Relaxed structures from a DFT study of the reaction Br* + H* → HBr(g) (recombinative desorption) at two neighbouring rebonded atoms at a step's foot (Si-Br and Si-H) on otherwise clean Si(001)-2×1 with rebonded SB steps

They can include metastable forms and reference structures, such as a clean host or a free molecule. Learned potentials proposed many of the starting structures, and made any amorphous part.

A slab (BrH65Si204), relaxed in r2SCAN+rVV10 with the first 128 atoms held:
270
Lattice="15.3748 0 0 0 30.7495 0 0 0 22.5" pbc="T T F"
H 1.922 0.789 6
H 5.766 0.789 6
H 9.609 0.789 6
H 13.453 0.789 6
H 1.922 3.055 6
H 5.766 3.055 6
H 9.609 3.055 6
H 13.453 3.055 6
H 1.922 4.633 6
H 5.766 4.633 6
H 9.609 4.633 6
H 13.453 4.633 6
H 1.922 6.899 6
H 5.766 6.899 6
H 9.609 6.899 6
H 13.453 6.899 6
H 1.922 8.476 6
H 5.766 8.476 6
H 9.609 8.476 6
H 13.453 8.476 6
H 1.922 10.742 6
H 5.766 10.742 6
H 9.609 10.742 6
H 13.453 10.742 6
H 1.922 12.32 6
H 5.766 12.32 6
H 9.609 12.32 6
H 13.453 12.32 6
H 1.922 14.586 6
H 5.766 14.586 6
H 9.609 14.586 6
H 13.453 14.586 6
H 1.922 16.164 6
H 5.766 16.164 6
H 9.609 16.164 6
H 13.453 16.164 6
H 1.922 18.43 6
H 5.766 18.43 6
H 9.609 18.43 6
H 13.453 18.43 6
H 1.922 20.007 6
H 5.766 20.007 6
H 9.609 20.007 6
H 13.453 20.007 6
H 1.922 22.273 6
H 5.766 22.273 6
H 9.609 22.273 6
H 13.453 22.273 6
H 1.922 23.851 6
H 5.766 23.851 6
H 9.609 23.851 6
H 13.453 23.851 6
H 1.922 26.117 6
H 5.766 26.117 6
H 9.609 26.117 6
H 13.453 26.117 6
H 1.922 27.695 6
H 5.766 27.695 6
H 9.609 27.695 6
H 13.453 27.695 6
H 1.922 29.961 6
H 5.766 29.961 6
H 9.609 29.961 6
H 13.453 29.961 6
Si 1.922 1.922 6.968
Si 5.766 1.922 6.968
Si 9.609 1.922 6.968
Si 13.453 1.922 6.968
Si 1.922 5.766 6.968
Si 5.766 5.766 6.968
Si 9.609 5.766 6.968
Si 13.453 5.766 6.968
Si 1.922 9.609 6.968
Si 5.766 9.609 6.968
Si 9.609 9.609 6.968
Si 13.453 9.609 6.968
Si 1.922 13.453 6.968
Si 5.766 13.453 6.968
Si 9.609 13.453 6.968
Si 13.453 13.453 6.968
Si 1.922 17.297 6.968
Si 5.766 17.297 6.968
Si 9.609 17.297 6.968
Si 13.453 17.297 6.968
Si 1.922 21.14 6.968
Si 5.766 21.14 6.968
Si 9.609 21.14 6.968
Si 13.453 21.14 6.968
Si 1.922 24.984 6.968
Si 5.766 24.984 6.968
Si 9.609 24.984 6.968
Si 13.453 24.984 6.968
Si 1.922 28.828 6.968
Si 5.766 28.828 6.968
Si 9.609 28.828 6.968
Si 13.453 28.828 6.968
Si 0 1.922 8.327
Si 3.844 1.922 8.327
Si 7.687 1.922 8.327
Si 11.531 1.922 8.327
Si 0 5.766 8.327
Si 3.844 5.766 8.327
Si 7.687 5.766 8.327
Si 11.531 5.766 8.327
Si 0 9.609 8.327
Si 3.844 9.609 8.327
Si 7.687 9.609 8.327
Si 11.531 9.609 8.327
Si 0 13.453 8.327
Si 3.844 13.453 8.327
Si 7.687 13.453 8.327
Si 11.531 13.453 8.327
Si 0 17.297 8.327
Si 3.844 17.297 8.327
Si 7.687 17.297 8.327
Si 11.531 17.297 8.327
Si 0 21.14 8.327
Si 3.844 21.14 8.327
Si 7.687 21.14 8.327
Si 11.531 21.14 8.327
Si 0 24.984 8.327
Si 3.844 24.984 8.327
Si 7.687 24.984 8.327
Si 11.531 24.984 8.327
Si 0 28.828 8.327
Si 3.844 28.828 8.327
Si 7.687 28.828 8.327
Si 11.531 28.828 8.327
Si 3.844 3.834 9.616
Si 11.531 3.833 9.616
Si 0 3.854 9.615
Si 7.689 3.854 9.616
Si 3.84 11.528 9.625
Si 7.686 11.526 9.611
Si 11.563 11.523 9.605
Si 15.355 11.514 9.622
Si 3.829 26.907 9.618
Si 7.638 26.922 9.618
Si 11.515 26.906 9.619
Si 15.326 26.923 9.619
Si 3.87 15.377 9.672
Si 7.67 15.378 9.672
Si 11.555 15.373 9.677
Si 15.357 15.372 9.679
Si 3.877 19.217 9.713
Si 7.652 19.218 9.717
Si 11.557 19.218 9.71
Si 15.345 19.221 9.714
Si 3.882 23.062 9.671
Si 7.684 23.06 9.676
Si 11.574 23.065 9.667
Si 15.37 23.062 9.673
Si 3.837 7.705 9.797
Si 7.688 7.709 9.779
Si 11.531 7.703 9.797
Si 15.37 7.711 9.786
Si 0.003 30.736 9.793
Si 3.846 30.724 9.783
Si 7.69 30.736 9.792
Si 11.533 30.723 9.783
Si 1.922 3.843 10.938
Si 5.767 3.843 10.939
Si 9.61 3.839 10.94
Si 13.453 3.844 10.94
Si 1.908 11.496 10.923
Si 9.631 11.463 10.86
Si 5.765 11.581 10.939
Si 1.887 26.945 10.886
Si 9.572 26.934 10.888
Si 13.454 11.546 10.956
Si 9.608 15.349 10.968
Si 1.932 15.356 10.968
Si 1.926 19.219 11.011
Si 9.607 19.214 11.013
Si 1.941 23.08 10.963
Si 9.639 23.073 10.959
Si 5.726 26.865 10.97
Si 13.413 26.867 10.971
Si 5.772 15.427 11.079
Si 13.456 15.389 11.088
Si 5.785 23.024 11.08
Si 13.475 23.031 11.078
Si 1.913 7.735 11.238
Si 5.77 7.737 11.221
Si 9.596 7.721 11.228
Si 13.455 7.761 11.236
Si 5.761 19.216 11.194
Si 13.447 19.226 11.178
Si 1.932 30.702 11.228
Si 5.763 30.686 11.226
Si 9.618 30.698 11.227
Si 13.45 30.688 11.226
Si 1.907 13.4 12.232
Si 9.614 13.359 12.176
Si 1.917 25.049 12.203
Si 9.605 25.038 12.209
Si 5.787 13.459 12.336
Si 1.936 17.267 12.314
Si 9.602 17.259 12.322
Si 1.941 21.171 12.313
Si 9.629 21.166 12.308
Si 13.462 13.418 12.36
Si 5.792 24.982 12.355
Si 13.48 24.987 12.362
Si 2.029 2.01 12.456
Si 5.664 2.001 12.454
Si 9.718 2.005 12.459
Si 13.35 2.002 12.455
Si 1.809 5.675 12.46
Si 5.873 5.68 12.462
Si 9.498 5.67 12.462
Si 13.556 5.688 12.453
Si 5.782 9.824 12.508
Si 9.597 9.798 12.496
Si 13.505 9.834 12.537
Si 13.454 17.257 12.537
Si 1.844 28.645 12.537
Si 9.526 28.638 12.537
Si 1.808 9.78 12.584
Si 5.769 17.258 12.584
Si 5.757 21.181 12.563
Si 13.44 21.189 12.56
Si 5.869 28.624 12.552
Si 13.556 28.627 12.552
Si -0.001 2.901 13.192
Si 7.689 2.899 13.192
Si 3.842 4.787 13.19
Si 11.533 4.784 13.189
Si 3.849 27.733 13.348
Si 11.534 27.731 13.338
Si 3.794 10.717 13.403
Si 0.021 12.915 13.628
Si 11.494 12.972 13.583
Si 7.753 13.116 13.58
Si 3.813 13.16 13.578
Si 3.805 25.278 13.572
Si 11.49 25.288 13.577
Si 0.041 25.506 13.613
Si 7.724 25.48 13.617
Si 11.521 10.492 13.705
Si 7.7 10.623 13.701
Si 0.095 17.125 13.801
Si 3.735 17.106 13.834
Si 7.8 17.131 13.848
Si 11.44 17.164 13.806
Si 0.099 21.316 13.797
Si 3.737 21.338 13.836
Si 7.796 21.254 13.79
Si 11.427 21.422 13.839
Si 3.848 2.558 13.901
Si 11.535 2.555 13.905
Si 7.685 5.125 13.914
Si 15.367 5.129 13.906
Si 15.348 10.426 13.974
Si 0.03 27.996 13.984
Si 7.716 27.981 13.984
Si 0.94 14.934 14.405
Si 10.572 14.99 14.438
Si 0.972 23.496 14.406
Si 8.634 23.461 14.418
Si 0.923 19.221 14.548
Si 10.648 19.289 14.542
Si 3.145 19.22 14.801
Si 8.351 15.03 14.948
Si 8.427 19.216 14.86
Si 3.173 15.025 14.999
Si 3.193 23.417 15.025
H 11.492 10.03 15.122
Si 10.865 23.456 15.071
Br 7.711 9.821 15.802

A slab (BrH65Si204), relaxed in r2SCAN+rVV10 with the first 128 atoms held:
270
Lattice="15.3748 0 0 0 30.7495 0 0 0 22.5" pbc="T T F"
H 1.922 0.789 6
H 5.766 0.789 6
H 9.609 0.789 6
H 13.453 0.789 6
H 1.922 3.055 6
H 5.766 3.055 6
H 9.609 3.055 6
H 13.453 3.055 6
H 1.922 4.633 6
H 5.766 4.633 6
H 9.609 4.633 6
H 13.453 4.633 6
H 1.922 6.899 6
H 5.766 6.899 6
H 9.609 6.899 6
H 13.453 6.899 6
H 1.922 8.476 6
H 5.766 8.476 6
H 9.609 8.476 6
H 13.453 8.476 6
H 1.922 10.742 6
H 5.766 10.742 6
H 9.609 10.742 6
H 13.453 10.742 6
H 1.922 12.32 6
H 5.766 12.32 6
H 9.609 12.32 6
H 13.453 12.32 6
H 1.922 14.586 6
H 5.766 14.586 6
H 9.609 14.586 6
H 13.453 14.586 6
H 1.922 16.164 6
H 5.766 16.164 6
H 9.609 16.164 6
H 13.453 16.164 6
H 1.922 18.43 6
H 5.766 18.43 6
H 9.609 18.43 6
H 13.453 18.43 6
H 1.922 20.007 6
H 5.766 20.007 6
H 9.609 20.007 6
H 13.453 20.007 6
H 1.922 22.273 6
H 5.766 22.273 6
H 9.609 22.273 6
H 13.453 22.273 6
H 1.922 23.851 6
H 5.766 23.851 6
H 9.609 23.851 6
H 13.453 23.851 6
H 1.922 26.117 6
H 5.766 26.117 6
H 9.609 26.117 6
H 13.453 26.117 6
H 1.922 27.695 6
H 5.766 27.695 6
H 9.609 27.695 6
H 13.453 27.695 6
H 1.922 29.961 6
H 5.766 29.961 6
H 9.609 29.961 6
H 13.453 29.961 6
Si 1.922 1.922 6.968
Si 5.766 1.922 6.968
Si 9.609 1.922 6.968
Si 13.453 1.922 6.968
Si 1.922 5.766 6.968
Si 5.766 5.766 6.968
Si 9.609 5.766 6.968
Si 13.453 5.766 6.968
Si 1.922 9.609 6.968
Si 5.766 9.609 6.968
Si 9.609 9.609 6.968
Si 13.453 9.609 6.968
Si 1.922 13.453 6.968
Si 5.766 13.453 6.968
Si 9.609 13.453 6.968
Si 13.453 13.453 6.968
Si 1.922 17.297 6.968
Si 5.766 17.297 6.968
Si 9.609 17.297 6.968
Si 13.453 17.297 6.968
Si 1.922 21.14 6.968
Si 5.766 21.14 6.968
Si 9.609 21.14 6.968
Si 13.453 21.14 6.968
Si 1.922 24.984 6.968
Si 5.766 24.984 6.968
Si 9.609 24.984 6.968
Si 13.453 24.984 6.968
Si 1.922 28.828 6.968
Si 5.766 28.828 6.968
Si 9.609 28.828 6.968
Si 13.453 28.828 6.968
Si 0 1.922 8.327
Si 3.844 1.922 8.327
Si 7.687 1.922 8.327
Si 11.531 1.922 8.327
Si 0 5.766 8.327
Si 3.844 5.766 8.327
Si 7.687 5.766 8.327
Si 11.531 5.766 8.327
Si 0 9.609 8.327
Si 3.844 9.609 8.327
Si 7.687 9.609 8.327
Si 11.531 9.609 8.327
Si 0 13.453 8.327
Si 3.844 13.453 8.327
Si 7.687 13.453 8.327
Si 11.531 13.453 8.327
Si 0 17.297 8.327
Si 3.844 17.297 8.327
Si 7.687 17.297 8.327
Si 11.531 17.297 8.327
Si 0 21.14 8.327
Si 3.844 21.14 8.327
Si 7.687 21.14 8.327
Si 11.531 21.14 8.327
Si 0 24.984 8.327
Si 3.844 24.984 8.327
Si 7.687 24.984 8.327
Si 11.531 24.984 8.327
Si 0 28.828 8.327
Si 3.844 28.828 8.327
Si 7.687 28.828 8.327
Si 11.531 28.828 8.327
Si 0 3.834 9.616
Si 7.686 3.833 9.616
Si 3.844 3.854 9.615
Si 11.529 3.853 9.616
Si 0.005 11.528 9.626
Si 3.864 11.515 9.622
Si 7.656 11.523 9.604
Si 11.535 11.525 9.612
Si 0.015 26.907 9.618
Si 3.893 26.923 9.619
Si 7.703 26.906 9.619
Si 11.581 26.922 9.618
Si 3.862 15.372 9.679
Si 7.665 15.372 9.677
Si 11.549 15.378 9.671
Si 15.348 15.377 9.672
Si 3.873 19.221 9.714
Si 7.661 19.219 9.71
Si 11.565 19.218 9.717
Si 15.341 19.217 9.713
Si 3.849 23.062 9.673
Si 7.645 23.065 9.667
Si 11.535 23.06 9.676
Si 15.337 23.062 9.671
Si 0.006 7.706 9.798
Si 3.847 7.71 9.785
Si 7.687 7.704 9.797
Si 11.532 7.708 9.778
Si -0.002 30.724 9.783
Si 3.841 30.736 9.793
Si 7.686 30.723 9.784
Si 11.529 30.736 9.792
Si 1.922 3.843 10.938
Si 5.765 3.844 10.941
Si 9.608 3.839 10.94
Si 13.452 3.843 10.938
Si 1.937 11.495 10.921
Si 9.586 11.464 10.859
Si 13.456 11.579 10.941
Si 1.957 26.945 10.887
Si 9.647 26.936 10.887
Si 5.767 11.548 10.957
Si 9.612 15.349 10.969
Si 1.913 15.356 10.967
Si 1.917 19.219 11.012
Si 9.611 19.215 11.013
Si 1.903 23.08 10.963
Si 9.581 23.075 10.96
Si 5.805 26.867 10.971
Si 13.493 26.866 10.97
Si 5.763 15.39 11.088
Si 13.447 15.425 11.079
Si 5.744 23.032 11.078
Si 13.433 23.024 11.081
Si 1.93 7.736 11.238
Si 9.623 7.721 11.226
Si 13.448 7.742 11.224
Si 5.761 7.756 11.233
Si 5.771 19.227 11.178
Si 13.456 19.216 11.194
Si 1.912 30.701 11.228
Si 5.769 30.687 11.227
Si 9.601 30.698 11.227
Si 13.456 30.686 11.225
Si 1.938 13.399 12.231
Si 9.604 13.359 12.176
Si 1.927 25.049 12.204
Si 9.614 25.041 12.208
Si 13.428 13.457 12.337
Si 1.907 17.266 12.313
Si 9.617 17.26 12.323
Si 1.903 21.172 12.313
Si 9.589 21.167 12.31
Si 5.754 13.42 12.363
Si 5.739 24.987 12.362
Si 13.427 24.983 12.355
Si 1.816 2.009 12.455
Si 5.868 2.001 12.455
Si 9.501 2.005 12.459
Si 13.554 2.001 12.452
Si 2.034 5.675 12.46
Si 5.661 5.688 12.455
Si 9.718 5.67 12.46
Si 13.346 5.681 12.458
Si 5.696 9.829 12.531
Si 9.641 9.797 12.491
Si 13.426 9.828 12.517
Si 5.764 17.258 12.537
Si 2.001 28.644 12.539
Si 9.693 28.639 12.537
Si 2.04 9.781 12.584
Si 13.451 17.257 12.583
Si 5.777 21.19 12.56
Si 13.463 21.181 12.563
Si 5.662 28.627 12.553
Si 13.35 28.625 12.553
Si 3.845 2.901 13.192
Si 11.53 2.897 13.192
Si 0.002 4.786 13.188
Si 7.685 4.785 13.192
Si 7.684 27.733 13.339
Si 15.37 27.732 13.348
Si 0.049 10.715 13.397
Si 3.821 12.915 13.63
Si 7.724 12.982 13.583
Si 11.463 13.1 13.583
Si 0.03 13.16 13.574
Si 0.039 25.278 13.572
Si 7.729 25.289 13.576
Si 3.803 25.508 13.614
Si 11.494 25.483 13.616
Si 7.697 10.489 13.665
Si 11.517 10.615 13.733
Si 0.109 17.112 13.834
Si 3.748 17.127 13.801
Si 11.42 17.121 13.848
Si 7.778 17.168 13.806
Si 0.108 21.336 13.838
Si 3.745 21.32 13.798
Si 11.424 21.259 13.79
Si 7.79 21.423 13.84
Si 7.683 2.555 13.904
Si 15.371 2.557 13.898
Si 3.85 5.129 13.907
Si 11.533 5.125 13.909
Si 3.868 10.425 13.986
Si 3.815 27.998 13.987
Si 11.503 27.982 13.985
Si 2.902 14.935 14.403
Si 8.648 14.996 14.44
Si 2.871 23.499 14.407
Si 10.584 23.464 14.418
Si 2.914 19.223 14.542
Si 8.563 19.291 14.548
Si 0.693 19.223 14.818
Si 10.784 19.213 14.837
Si 10.869 15.023 14.949
Si 0.67 15.027 14.993
Si 0.649 23.417 15.027
H 11.516 10.088 15.127
Si 8.354 23.457 15.068
Br 7.749 9.718 15.777
